Relaxed structures: P63/mmc Zr(10-11) on P-1 In4Sn3O12(01-1)

4 cells of Zr(10-11) on 1 of In4Sn3O12(01-1), with [2-1-1-3] along [100]; the film is strained by +3.2% and −0.1% in the plane and −1.5% along its normal. The learned potential PET-MAD placed the film on the substrate, for up to three pairs of terminations. DFT then relaxed up to 6 Å on each side of the interface, with the rest of the substrate held and the rest of the film rigid, and the same atoms of each slab alone.

The interface (In32O96Sn24Zr40), relaxed in r2SCAN+rVV10:
192
Lattice="6.1776 0 0 -3.0839 12.6525 0 0 0 48" pbc="T T F"
O -0.537 9.841 6.738
O 2.554 8.165 6.935
O -0.319 6.119 6.979
O -0.229 3.133 7.204
O 2.622 4.428 7.243
O 2.652 11.388 7.157
In -1.493 8.031 7.526
O 1.015 0.753 7.615
Sn 4.676 4.647 7.743
Sn 1.66 2.678 7.772
In 1.66 6.465 7.793
In 1.424 9.781 7.806
Sn -1.579 11.306 7.761
In 5.01 0.622 7.862
O 3.591 2.14 8.213
O 0.275 11.827 8.389
O 3.774 6.385 8.58
O 0.409 8.098 8.795
O -2.11 9.632 8.822
O 4.867 4.27 9.725
O 1.381 2.698 9.783
O 5.053 0.69 10.023
O 1.464 5.96 9.962
O 1.71 10.177 10.094
O -1.807 11.826 10.262
In 3.817 2.563 10.439
In 0.399 11.731 10.555
In 3.542 5.998 10.675
Sn 3.606 9.855 10.745
Sn 0.72 7.905 10.789
Sn 0.678 1.048 10.88
In 0.519 4.419 10.97
O 2.798 7.976 11.101
O -0.611 9.429 11.3
O -0.721 6.425 11.45
O 2.695 1.104 11.498
O 2.88 4.139 11.62
O -0.46 2.64 11.715
O 0.616 11.608 12.667
O 3.421 10.103 12.763
O 0.537 0.468 12.877
O 0.836 7.831 12.935
O 0.717 4.874 13.109
O 3.47 6.267 13.34
In -0.4 9.856 13.433
Sn 2.545 0.568 13.54
Sn 2.652 4.388 13.649
Sn -0.62 6.394 13.567
In 2.726 8.268 13.739
In -0.271 2.489 13.796
In 2.477 11.666 13.902
O 1.902 2.479 13.977
O 4.377 0.963 14.307
O 4.562 4.045 14.259
O -1.372 8.28 14.387
O -1.15 11.539 14.615
O 1.443 9.921 14.712
O -0.311 6.175 15.572
O 2.283 4.557 15.669
O 2.505 7.816 15.897
O -0.16 2.481 15.977
O 2.748 12.051 16.024
O 2.314 0.964 16.306
In 4.834 4.429 16.381
In 4.488 0.954 16.487
In -1.593 7.828 16.545
Sn -1.52 11.708 16.634
Sn 1.672 2.875 16.743
Sn 1.752 9.702 16.716
In 1.532 6.239 16.851
O -2.337 9.829 16.943
O 0.415 11.222 17.174
O 0.296 8.264 17.348
O 3.679 2.975 17.406
O 3.889 5.993 17.521
O 0.517 4.488 17.616
O 4.71 0.797 18.57
O -1.745 11.945 18.666
O 1.548 2.31 18.78
O 1.847 9.673 18.838
O 1.728 6.716 19.012
O -1.697 8.109 19.243
In 0.611 11.698 19.336
Sn 3.556 2.41 19.443
Sn 0.391 8.236 19.47
Sn 3.663 6.23 19.552
In -2.441 10.109 19.641
In 0.74 4.331 19.699
In 0.394 0.856 19.805
O 2.913 4.321 19.88
O 5.388 2.804 20.209
O -0.605 5.887 20.162
O -0.361 10.122 20.289
O 2.945 0.728 20.518
O 2.454 11.763 20.615
O 0.7 8.017 21.474
O 3.293 6.399 21.572
O 3.515 9.658 21.8
O 0.666 1.24 21.927
O 0.851 4.322 21.88
O 3.325 2.806 22.209
In -0.333 6.271 22.284
In -0.679 2.796 22.39
In -0.582 9.67 22.448
Sn 2.575 0.897 22.537
Sn 2.683 4.717 22.646
Sn 2.763 11.544 22.619
In 2.543 8.081 22.753
O -1.326 11.67 22.846
O 4.51 0.411 23.077
O 4.69 4.817 23.309
O 1.307 10.106 23.251
O -1.278 7.834 23.424
O 1.528 6.33 23.519
O -0.501 2.666 24.492
O 2.388 1.143 24.588
O 2.573 4.109 24.722
O 2.848 11.503 24.718
O 2.744 8.595 24.899
In 4.692 0.925 25.245
O -0.69 9.961 25.162
Sn 1.405 10.057 25.335
Sn 4.566 4.302 25.427
Sn -1.533 8.077 25.42
In -1.445 11.938 25.482
In 1.731 6.146 25.598
O 3.874 6.209 25.579
In 1.34 2.686 25.674
O 0.401 7.765 25.946
O 0.673 11.952 26.134
O 0.258 4.613 26.211
O 0.385 0.896 26.486
O 4.085 2.588 26.594
O 1.764 9.819 27.391
O -1.843 8.16 27.487
O -1.607 11.462 27.652
O 1.618 2.798 27.838
O 4.252 4.885 27.825
O 1.74 6.324 27.765
In 0.475 8.097 28.048
In 0.533 11.427 28.165
Sn 0.981 0.727 28.476
Sn 3.528 3.016 28.528
In 0.349 4.68 28.473
In 3.701 9.78 28.741
Sn 3.567 6.558 28.769
O 3.242 0.712 28.954
O -0.265 9.765 29.215
O -0.537 6.686 29.307
O 1.591 11.436 30.259
O 1.253 8.101 30.415
O 5.428 1.911 30.463
Zr 4.035 0.585 31.001
Zr 5.028 3.741 31.18
Zr 0.429 9.881 31.15
Zr -0.026 6.734 31.264
Zr 3.041 7.96 31.388
Zr 1.987 4.347 31.486
Zr 3.327 11.11 31.524
Zr 0.939 1.505 31.669
Zr 3.349 2.525 33.616
Zr 4.061 5.723 33.568
Zr -1.195 8.824 33.626
Zr -0.522 11.958 33.607
Zr 5.584 0.232 33.969
Zr 0.229 3.481 33.982
Zr 1.843 9.671 33.96
Zr 1.005 6.575 34.087
Zr 1.632 1.295 36.013
Zr 2.405 4.458 36.013
Zr 3.178 7.621 36.013
Zr -2.226 10.784 36.013
Zr 4.687 2.166 36.438
Zr -0.717 5.329 36.438
Zr 0.056 8.492 36.438
Zr 0.829 11.655 36.438
Zr 6.098 0.048 38.41
Zr 0.694 3.211 38.41
Zr 1.467 6.375 38.41
Zr 2.241 9.538 38.41
Zr 2.98 1.081 38.922
Zr 3.753 4.244 38.922
Zr -1.651 7.407 38.922
Zr -0.878 10.571 38.922
Zr 5.317 2.004 40.734
Zr -0.088 5.167 40.734
Zr 0.686 8.33 40.734
Zr 1.459 11.493 40.734
Zr 2.107 3.021 41.146
Zr 2.881 6.184 41.146
Zr 3.654 9.347 41.146
Zr -1.75 12.511 41.146

The strained slab of P63/mmc Zr(10-11) alone (Zr40), relaxed in r2SCAN+rVV10:
40
Lattice="6.1776 0 0 -3.0839 12.6525 0 0 0 23.04" pbc="T T F"
Zr 4.199 0.46 6.591
Zr 4.972 3.623 6.591
Zr -0.432 6.786 6.591
Zr 0.342 9.949 6.591
Zr 1.044 1.405 6.995
Zr 1.818 4.567 6.995
Zr 2.592 7.731 6.995
Zr 3.365 10.894 6.995
Zr 3.326 2.373 8.848
Zr 4.1 5.536 8.848
Zr -1.304 8.699 8.848
Zr -0.531 11.861 8.848
Zr 5.608 0.146 9.312
Zr 0.204 3.309 9.312
Zr 0.977 6.472 9.312
Zr 1.751 9.636 9.312
Zr 1.577 1.216 11.305
Zr 2.351 4.379 11.305
Zr 3.124 7.542 11.305
Zr -2.28 10.705 11.305
Zr 4.632 2.086 11.729
Zr -0.772 5.249 11.729
Zr 0.002 8.412 11.729
Zr 0.775 11.575 11.729
Zr 0.639 3.132 13.701
Zr 1.413 6.295 13.701
Zr 2.186 9.458 13.701
Zr 2.96 12.621 13.701
Zr 2.925 1.002 14.213
Zr 3.699 4.165 14.213
Zr -1.705 7.328 14.213
Zr -0.932 10.491 14.213
Zr 5.262 1.924 16.025
Zr -0.142 5.087 16.025
Zr 0.631 8.25 16.025
Zr 1.405 11.413 16.025
Zr 2.053 2.942 16.437
Zr 2.826 6.105 16.437
Zr 3.599 9.268 16.437
Zr -1.805 12.431 16.437

The interface (In32O96Sn24Zr40), relaxed in r2SCAN+rVV10:
192
Lattice="6.1776 0 0 -3.0839 12.6525 0 0 0 48" pbc="T T F"
O 1.531 2.589 6.918
O 4.722 4.396 6.941
O 4.942 0.688 7.15
O 1.516 6.141 7.2
O 1.77 10.111 7.277
O -1.668 11.743 7.385
In 3.746 2.611 7.624
In 0.521 11.776 7.74
Sn 0.649 1.051 7.921
In 0.521 4.355 7.885
In 3.568 5.914 7.92
Sn 3.651 9.95 7.963
Sn 0.87 7.894 8.059
O 2.971 8.017 8.211
O -0.567 9.37 8.207
O -0.71 6.542 8.631
O 2.708 1.037 8.687
O -0.469 2.642 8.829
O 2.76 4.134 8.823
O 0.648 11.524 9.827
O 0.536 0.423 9.973
O 3.533 10.114 9.97
O 0.865 7.939 10.119
O 0.671 4.87 10.26
O 3.451 6.263 10.475
In -0.366 9.849 10.62
Sn 2.537 0.562 10.68
Sn -0.624 6.369 10.716
Sn 2.596 4.374 10.821
In -0.29 2.516 10.911
In 2.767 8.273 10.929
In 2.489 11.691 11.073
O 1.863 2.454 11.151
O 4.521 4.035 11.428
O 4.378 0.945 11.455
O -1.347 8.265 11.549
O -1.13 11.54 11.782
O 1.496 9.928 11.879
O -0.311 6.175 12.734
O 2.283 4.557 12.831
O -0.16 2.481 13.139
O 2.505 7.816 13.059
O 2.748 12.051 13.187
O 2.314 0.964 13.469
In 4.834 4.429 13.544
In 4.488 0.954 13.65
In -1.593 7.828 13.707
Sn -1.52 11.708 13.797
Sn 1.672 2.875 13.906
Sn 1.752 9.702 13.879
In 1.532 6.239 14.013
O -2.337 9.829 14.106
O 0.415 11.222 14.337
O 0.296 8.264 14.511
O 3.679 2.975 14.569
O 3.889 5.993 14.683
O 0.517 4.488 14.779
O 4.71 0.797 15.732
O -1.745 11.945 15.828
O 1.548 2.31 15.943
O 1.847 9.673 16
O 1.728 6.716 16.174
O -1.697 8.109 16.406
In 0.611 11.698 16.498
Sn 3.556 2.41 16.606
Sn 0.391 8.236 16.633
Sn 3.663 6.23 16.714
In -2.441 10.109 16.804
In 0.74 4.331 16.861
In 0.394 0.856 16.967
O 2.913 4.321 17.043
O -0.605 5.887 17.325
O 5.388 2.804 17.372
O -0.361 10.122 17.452
O 2.945 0.728 17.68
O 2.454 11.763 17.777
O 0.7 8.017 18.637
O 3.293 6.399 18.734
O 0.851 4.322 19.042
O 3.515 9.658 18.962
O 0.666 1.24 19.089
O 3.325 2.806 19.372
In -0.333 6.271 19.447
In -0.679 2.796 19.553
In -0.582 9.67 19.61
Sn 2.575 0.897 19.7
Sn 2.683 4.717 19.808
Sn 2.763 11.544 19.782
In 2.543 8.081 19.916
O -1.326 11.67 20.008
O 4.51 0.411 20.24
O 1.307 10.106 20.414
O 4.69 4.817 20.472
O -1.278 7.834 20.586
O 1.528 6.33 20.682
O -0.456 2.639 21.635
O 2.349 1.134 21.731
O 2.559 4.152 21.845
O 2.858 11.515 21.903
O 2.739 8.558 22.077
O -0.686 9.951 22.308
In 4.706 0.887 22.401
Sn 4.567 4.252 22.508
Sn 1.402 10.078 22.535
Sn -1.504 8.072 22.617
In -1.43 11.951 22.707
In 1.75 6.173 22.764
In 1.405 2.698 22.87
O 3.924 6.162 22.945
O 0.406 7.729 23.227
O 0.221 4.646 23.275
O 0.65 11.964 23.355
O 3.956 2.57 23.583
O 0.371 0.952 23.68
O 1.67 9.843 24.568
O -1.811 8.212 24.692
O -1.566 11.422 24.85
O 1.656 3.09 25.023
O 1.817 6.141 24.972
O 4.328 4.655 25.343
In 0.622 8.133 25.383
In 0.306 4.621 25.479
Sn 0.704 0.785 25.637
Sn 3.564 2.711 25.564
In 0.472 11.504 25.573
Sn 3.65 6.538 25.735
In 3.522 9.906 25.726
O 2.748 0.843 25.807
O 5.505 2.313 26.057
O 2.474 11.965 26.263
O -0.474 6.694 26.48
O 2.517 8.106 26.607
O -0.116 9.654 26.765
O 3.37 2.808 27.627
O 0.467 4.444 27.694
O 0.672 0.973 27.786
O 3.593 5.965 27.795
O 3.66 10.176 27.859
O 0.522 11.919 27.909
In -0.64 2.697 28.211
Sn -0.592 6.143 28.435
Sn 2.606 11.899 28.407
In 2.937 8.17 28.653
Sn -0.518 10.218 28.735
In 2.596 0.884 28.785
In 2.508 4.377 28.815
O -0.75 7.981 29.526
O 1.393 9.549 29.629
O 1.038 6.126 29.771
O 4.401 1.955 29.884
O 4.909 4.921 29.934
O 0.71 2.799 30.257
Zr 1.07 7.841 30.931
Zr 0.402 4.612 31.226
Zr 1.66 10.944 31.153
Zr 5.762 1.447 31.334
Zr 2.765 2.332 31.281
Zr -1.896 8.591 31.363
Zr -1.31 11.775 31.446
Zr 3.585 5.452 31.478
Zr 4.018 0.214 33.547
Zr -0.573 6.533 33.541
Zr 0.108 9.719 33.501
Zr 4.842 3.358 33.591
Zr 2.472 7.415 33.819
Zr 3.203 10.576 33.865
Zr 0.935 1.098 33.996
Zr 1.737 4.201 33.962
Zr 3.068 2.155 35.947
Zr 3.842 5.318 35.947
Zr -1.563 8.482 35.947
Zr -0.789 11.645 35.947
Zr -0.054 3.026 36.371
Zr 0.719 6.189 36.371
Zr 1.492 9.352 36.371
Zr 2.266 12.515 36.371
Zr 1.357 0.908 38.343
Zr 2.13 4.072 38.343
Zr 2.904 7.235 38.343
Zr -2.5 10.398 38.343
Zr 4.416 1.941 38.856
Zr -0.988 5.104 38.856
Zr -0.215 8.268 38.856
Zr 0.559 11.431 38.856
Zr 0.576 2.864 40.668
Zr 1.349 6.027 40.668
Zr 2.122 9.19 40.668
Zr 2.896 12.353 40.668
Zr 2.77 0.718 41.079
Zr 3.543 3.881 41.079
Zr 4.317 7.044 41.079
Zr -1.087 10.207 41.079
